Relaxed structures: P21/c SrBiO3(010) on Pnma SrZrO3(001)

1 cell of SrBiO3(010) on 1 of SrZrO3(001), with [100] along [100]; the film is strained by −1.9% and −3.2% in the plane and +2.2% along its normal. The learned potential PET-MAD placed the film on the substrate, for up to three pairs of terminations. DFT then relaxed up to 6 Å on each side of the interface, with the rest of the substrate held and the rest of the film rigid, and the same atoms of each slab alone.

The strained slab of P21/c SrBiO3(010) alone (16 Bi, 48 O and 16 Sr atoms), relaxed in r2SCAN+rVV10:
80
Lattice="5.8258 0 0 0 8.203 0 0 0 38.4" pbc="T T F"
O 0.71 4.2 7.336
O 0.864 7.997 7.397
O 3.264 6.227 7.936
Sr 5.648 2.027 7.962
Bi 2.583 4.102 8.114
Bi 2.588 8.097 8.434
Sr 5.619 6.081 8.531
O 2.21 1.944 8.605
O 4.431 0.31 9.35
O 4.705 3.498 9.724
O 1.773 4.442 10.137
O 1.804 7.703 10.278
Sr 2.982 2.071 11.015
O 5.197 6.028 11.079
Bi 5.795 4.047 11.371
Bi 5.761 8.181 11.419
O 0.652 2.118 11.751
Sr 2.812 6.049 11.762
O 4.045 3.683 12.572
O 3.922 0.458 12.72
O 1.007 4.56 13.175
O 1.135 7.784 13.324
Sr 5.671 2.025 14.155
O 3.486 6.231 14.215
Bi 2.847 4.084 14.512
Bi 2.849 8.184 14.51
O 2.208 1.931 14.81
Sr 0.024 6.144 14.868
O 4.567 0.373 15.691
O 4.686 3.606 15.852
O 1.774 7.704 16.299
O 1.652 4.479 16.455
Sr 2.937 2.041 17.282
O 5.121 6.034 17.341
Bi 5.76 4.083 17.639
Bi 5.762 8.184 17.638
O 0.573 2.131 17.934
Sr 2.759 6.124 17.993
O 4.045 3.683 18.825
O 3.922 0.458 18.973
O 1.007 4.56 19.428
O 1.135 7.784 19.578
Sr 5.671 2.025 20.409
O 3.486 6.231 20.468
Bi 2.847 4.084 20.765
Bi 2.849 8.184 20.764
O 2.208 1.931 21.063
Sr 0.024 6.144 21.122
O 4.567 0.373 21.945
O 4.686 3.606 22.105
O 1.774 7.704 22.552
O 1.652 4.479 22.708
Sr 2.937 2.041 23.535
O 5.121 6.034 23.595
Bi 5.76 4.083 23.892
Bi 5.762 8.184 23.891
O 0.573 2.131 24.188
Sr 2.759 6.124 24.247
O 4.045 3.683 25.079
O 3.922 0.458 25.227
O 1.007 4.56 25.682
O 1.135 7.784 25.831
Sr 5.727 1.945 26.637
O 3.549 6.215 26.659
Bi 2.841 4.074 26.987
Bi 2.885 8.15 27.035
O 2.288 1.92 27.325
Sr 0.065 6.178 27.38
O 4.723 3.588 28.124
O 4.688 0.33 28.255
O 1.788 7.595 28.677
O 1.533 4.392 29.041
O 5.149 6.038 29.81
Sr 2.701 1.984 29.892
Bi 5.502 3.994 29.966
Bi 5.497 0.002 30.287
Sr 2.741 6.122 30.425
O 0.338 2.126 30.493
O 3.776 3.9 31.014
O 3.622 0.086 31.06

The interface (16 Bi, 90 O, 30 Sr and 14 Zr atoms), relaxed in r2SCAN+rVV10:
150
Lattice="5.8258 0 0 0 8.203 0 0 0 57.6" pbc="T T F"
O 3.854 0.058 6.701
O 1.856 3.995 6.824
O 0.119 6.17 7.376
Sr 2.951 2.092 7.75
Sr 2.794 6.202 7.658
Zr 5.497 8.143 7.726
Zr 0.204 4.144 7.814
O 5.69 2.047 7.938
O 4.084 4.371 8.9
O 1.447 8.005 9.164
O 4.395 7.757 9.29
O 1.12 4.295 9.56
O 2.854 2.05 10.255
Sr 0.147 2.05 10.649
Zr 2.958 4.105 10.641
Sr 5.743 6.191 10.655
Zr 2.89 8.201 10.654
O 2.907 6.142 11.076
O 4.588 0.313 11.885
O 4.588 3.789 11.885
O 1.675 0.313 12.322
O 1.675 3.789 12.322
O 0.107 6.152 13.129
Zr 0 0 13.549
Sr 3.091 2.051 13.513
Zr 0 4.102 13.549
Sr 2.735 6.152 13.585
O 5.718 2.051 13.97
O 4.151 4.414 14.776
O 4.151 7.89 14.776
O 1.238 4.414 15.213
O 1.238 7.89 15.213
O 2.806 2.051 16.02
Zr 2.913 0 16.44
Zr 2.913 4.102 16.44
Sr 5.648 6.152 16.404
Sr 0.178 2.051 16.476
O 3.02 6.152 16.86
O 4.588 0.313 17.667
O 4.588 3.789 17.667
O 1.675 0.313 18.104
O 1.675 3.789 18.104
O 0.107 6.152 18.91
Zr 0 0 19.331
Sr 3.091 2.051 19.295
Zr 0 4.102 19.331
Sr 2.735 6.152 19.367
O 5.718 2.051 19.752
O 4.151 4.414 20.558
O 4.151 7.89 20.558
O 1.234 4.435 20.982
O 1.242 7.847 20.968
O 2.771 2.048 21.782
Zr 2.905 4.093 22.202
Sr 5.663 6.13 22.22
Zr 2.891 8.192 22.208
Sr 0.13 2.045 22.265
O 3.051 6.155 22.632
O 4.528 3.745 23.485
O 4.431 0.394 23.596
O 1.506 0.284 23.738
O 1.622 3.886 23.828
O 5.54 6.17 24.787
Zr 5.825 0.024 25.111
Sr 2.9 2.045 25.112
Zr 5.802 4.06 25.137
Sr 2.896 6.011 25.144
O 0.169 2.047 25.518
O 4.226 4.113 26.46
O 1.519 7.643 26.464
O 1.325 4.597 26.595
O 4.419 0.081 26.717
O 2.279 1.915 27.602
Sr 5.733 6.189 27.873
Bi 2.768 8.193 28.09
Sr 5.635 1.994 28.225
Bi 2.729 4.076 28.176
O 3.328 6.23 28.394
O 1.072 7.907 29.297
O 0.994 4.779 29.542
O 3.956 0.55 29.743
O 4.097 3.736 30.094
O 0.673 2.218 30.761
Sr 2.77 6.164 30.905
Bi 5.781 0.078 31.226
Bi 5.775 4.136 31.233
O 5.137 6.128 31.539
Sr 2.97 2.09 31.584
O 1.644 4.542 32.418
O 1.767 7.767 32.567
O 4.683 3.665 33.021
O 4.554 0.442 33.171
Sr 0.018 6.201 34.002
O 2.203 1.995 34.062
Bi 2.84 0.042 34.357
Bi 2.842 4.141 34.358
Sr 5.665 2.082 34.715
O 3.482 6.295 34.657
O 1.123 7.852 35.538
O 1.003 4.62 35.699
O 3.915 0.521 36.145
O 4.038 3.747 36.301
Sr 2.753 6.184 37.128
O 0.569 2.192 37.188
Bi 5.753 0.042 37.484
Bi 5.755 4.143 37.485
Sr 2.93 2.102 37.84
O 5.117 6.094 37.781
O 1.644 4.542 38.672
O 1.767 7.767 38.82
O 4.683 3.665 39.275
O 4.554 0.442 39.424
O 2.203 1.995 40.315
Sr 0.018 6.201 40.256
Bi 2.84 0.042 40.611
Bi 2.842 4.141 40.612
O 3.482 6.295 40.91
Sr 5.665 2.082 40.968
O 1.123 7.852 41.791
O 1.003 4.62 41.952
O 3.915 0.521 42.399
O 4.038 3.747 42.555
O 0.569 2.192 43.441
Sr 2.753 6.184 43.382
Bi 5.753 0.042 43.738
Bi 5.755 4.143 43.739
O 5.117 6.094 44.034
Sr 2.93 2.102 44.093
O 1.644 4.542 44.925
O 1.767 7.767 45.074
O 4.683 3.665 45.529
O 4.554 0.442 45.678
O 2.14 2.01 46.506
Sr 5.788 6.28 46.484
Bi 2.849 4.152 46.834
Bi 2.805 0.075 46.882
Sr 5.625 2.047 47.227
O 3.401 6.306 47.172
O 0.967 4.637 47.971
O 1.001 7.895 48.102
O 3.901 0.63 48.523
O 4.156 3.833 48.888
O 0.541 2.187 49.657
Sr 2.989 6.242 49.738
Bi 0.187 4.231 49.812
Bi 0.193 0.02 50.134
Sr 2.948 2.103 50.272
O 5.352 6.1 50.34
O 1.913 4.325 50.861
O 2.067 8.139 50.907

The interface (16 Bi, 90 O, 30 Sr and 14 Zr atoms), relaxed in r2SCAN+rVV10:
150
Lattice="5.8258 0 0 0 8.203 0 0 0 57.6" pbc="T T F"
O 1.919 0.054 6.581
O 1.92 4.051 6.581
O 5.608 6.154 7.084
Sr 3.055 6.155 7.293
Sr 3.083 2.054 7.455
O 5.647 2.052 7.529
Zr 0.242 4.15 7.524
Zr 0.242 8.158 7.523
O 4.127 4.293 8.676
O 4.128 8.012 8.677
O 1.122 4.355 9.278
O 1.123 7.947 9.275
O 2.739 2.052 9.948
Zr 2.95 0.008 10.348
Zr 2.95 4.094 10.349
Sr 0.183 2.052 10.409
Sr 5.63 6.154 10.382
O 3.033 6.153 10.758
O 4.588 0.313 11.601
O 4.588 3.789 11.601
O 1.675 0.313 12.037
O 1.675 3.789 12.037
O 0.107 6.152 12.844
Sr 3.091 2.051 13.229
Zr 0 0 13.264
Zr 0 4.102 13.264
Sr 2.735 6.152 13.3
O 5.718 2.051 13.685
O 4.151 4.414 14.492
O 4.151 7.89 14.492
O 1.238 4.414 14.928
O 1.238 7.89 14.928
O 2.806 2.051 15.735
Sr 5.648 6.152 16.12
Zr 2.913 0 16.155
Sr 0.178 2.051 16.191
Zr 2.913 4.102 16.155
O 3.02 6.152 16.576
O 4.588 0.313 17.383
O 4.588 3.789 17.383
O 1.675 0.313 17.819
O 1.675 3.789 17.819
O 0.107 6.152 18.626
Zr 0 0 19.046
Sr 3.091 2.051 19.011
Zr 0 4.102 19.046
Sr 2.735 6.152 19.082
O 5.718 2.051 19.467
O 4.151 4.414 20.274
O 4.151 7.89 20.274
O 1.238 4.206 20.724
O 1.244 8.079 20.705
O 3.186 2.054 21.692
Sr 0.015 6.137 21.882
Zr 2.926 8.197 21.924
Sr 0.056 2.068 22.023
Zr 2.917 4.105 21.957
O 2.647 6.149 22.12
O 4.638 7.959 23.143
O 4.619 4.35 23.2
O 1.743 0.298 23.619
O 1.726 3.799 23.675
O 5.417 2.054 24.62
Sr 3.013 6.155 24.593
Zr 0.004 8.194 24.795
Zr 5.767 4.101 24.894
O 0.584 6.133 24.855
Sr 2.916 2.047 24.999
O 4.22 4.645 26.091
O 4.335 7.631 26.071
O 1.227 0.633 26.477
O 0.981 3.529 26.837
O 4.025 2.076 27.214
Bi 5.791 6.262 27.644
Bi 0.109 1.856 27.792
Sr 3.026 0.01 28.05
Sr 3.042 4.038 28.169
O 5.412 8.18 28.588
O 1.782 6.306 29.057
O 1.699 1.78 29.239
O 4.685 5.602 29.387
O 4.773 2.513 29.857
Sr 0.158 0.092 30.839
O 2.359 4.056 30.754
Bi 2.996 6.139 30.879
Bi 3.04 2.146 31.008
O 3.505 0.142 31.093
Sr 5.819 4.206 31.307
O 1.361 1.683 32.18
O 1.238 6.661 32.328
O 4.149 2.559 32.783
O 4.277 5.783 32.933
Sr 2.987 0.024 33.764
O 0.802 4.23 33.824
Bi 0.163 2.083 34.12
Bi 0.165 6.183 34.119
O 5.349 8.133 34.419
Sr 3.166 4.143 34.477
O 1.882 6.576 35.3
O 2.002 1.605 35.461
O 4.916 5.703 35.907
O 4.793 2.478 36.064
Sr 0.252 0.04 36.89
O 2.437 4.033 36.95
Bi 3.076 2.082 37.247
Bi 3.077 6.183 37.246
O 3.714 0.13 37.543
Sr 0.075 4.123 37.602
O 1.361 1.683 38.434
O 1.238 6.661 38.582
O 4.149 2.559 39.037
O 4.277 5.783 39.186
Sr 2.987 0.024 40.018
O 0.802 4.23 40.077
Bi 0.163 2.083 40.374
Bi 0.165 6.183 40.373
Sr 3.166 4.143 40.73
O 5.349 8.133 40.672
O 1.882 6.576 41.553
O 2.002 1.605 41.714
O 4.916 5.703 42.161
O 4.793 2.478 42.317
Sr 0.252 0.04 43.144
O 2.437 4.033 43.203
Bi 3.076 2.082 43.501
Bi 3.077 6.183 43.5
O 3.714 0.13 43.796
Sr 0.075 4.123 43.855
O 1.361 1.683 44.687
O 1.238 6.661 44.836
O 4.149 2.559 45.291
O 4.277 5.783 45.44
O 0.831 4.186 46.191
Sr 3.102 8.181 46.406
Bi 0.272 2.084 46.613
Bi 0.193 6.122 46.588
Sr 3.156 4.144 46.947
O 5.598 8.119 46.941
O 2.231 1.929 47.718
O 1.979 6.332 47.686
O 4.896 5.558 48.276
O 3.429 8.115 49.011
O 4.967 2.23 49.494
O 2.547 4.137 49.463
Sr 5.789 8.003 49.537
Bi 3.004 6.183 49.648
Bi 2.945 1.932 49.738
Sr 0.097 4.431 50.233
O 1.352 6.491 50.703
O 4.511 6.219 50.954

The strained slab of P21/c SrBiO3(010) alone (16 Bi, 48 O and 16 Sr atoms), relaxed in r2SCAN+rVV10:
80
Lattice="5.8258 0 0 0 8.203 0 0 0 38.4" pbc="T T F"
O 1.614 2.088 7.052
O 4.286 2.359 7.302
Sr 3.023 0.29 7.767
Bi 0.05 5.988 8.287
Bi 0.109 2.035 8.354
Sr 2.893 3.855 8.498
O 2.071 6.302 8.538
O 5.475 8.188 8.524
O 0.528 3.969 9.005
O 1.989 1.418 9.733
O 4.894 2.177 10.313
O 5.147 5.985 10.294
O 2.7 3.974 11.079
Sr 0.26 8.2 11.058
Bi 3.117 1.973 11.428
Bi 3.192 6.145 11.406
Sr 0.194 4.026 11.609
O 3.77 0.035 11.827
O 1.374 1.636 12.569
O 1.251 6.614 12.718
O 4.162 2.513 13.172
O 4.29 5.736 13.322
O 0.815 4.183 14.213
Sr 3 8.18 14.153
Bi 0.176 2.037 14.509
Bi 0.178 6.136 14.508
O 5.362 8.086 14.808
Sr 3.179 4.096 14.866
O 1.895 6.529 15.689
O 2.015 1.558 15.85
O 4.929 5.656 16.296
O 4.806 2.431 16.453
O 2.45 3.986 17.339
Sr 0.265 8.197 17.279
Bi 3.089 2.035 17.636
Bi 3.09 6.136 17.635
O 3.727 0.083 17.932
Sr 0.088 4.076 17.991
O 1.374 1.636 18.823
O 1.251 6.614 18.971
O 4.162 2.513 19.426
O 4.29 5.736 19.575
Sr 3 8.18 20.407
O 0.815 4.183 20.466
Bi 0.176 2.037 20.763
Bi 0.178 6.136 20.762
Sr 3.179 4.096 21.119
O 5.362 8.086 21.061
O 1.895 6.529 21.942
O 2.015 1.558 22.103
O 4.929 5.656 22.55
O 4.806 2.431 22.706
Sr 0.265 8.197 23.533
O 2.45 3.986 23.592
Bi 3.089 2.035 23.89
Bi 3.09 6.136 23.889
O 3.727 0.083 24.185
Sr 0.088 4.076 24.244
O 1.374 1.636 25.076
O 1.251 6.614 25.225
O 4.162 2.513 25.68
O 4.29 5.736 25.829
O 0.844 4.139 26.58
Sr 3.115 8.135 26.795
Bi 0.285 2.037 27.002
Bi 0.206 6.076 26.977
Sr 3.169 4.097 27.335
O 5.611 8.072 27.33
O 2.244 1.883 28.108
O 1.992 6.285 28.075
O 4.909 5.511 28.665
O 3.442 8.068 29.401
O 4.98 2.183 29.883
O 2.56 4.09 29.852
Sr 5.802 7.956 29.927
Bi 3.017 6.136 30.037
Bi 2.958 1.885 30.127
Sr 0.11 4.384 30.622
O 1.365 6.444 31.092
O 4.524 6.173 31.343
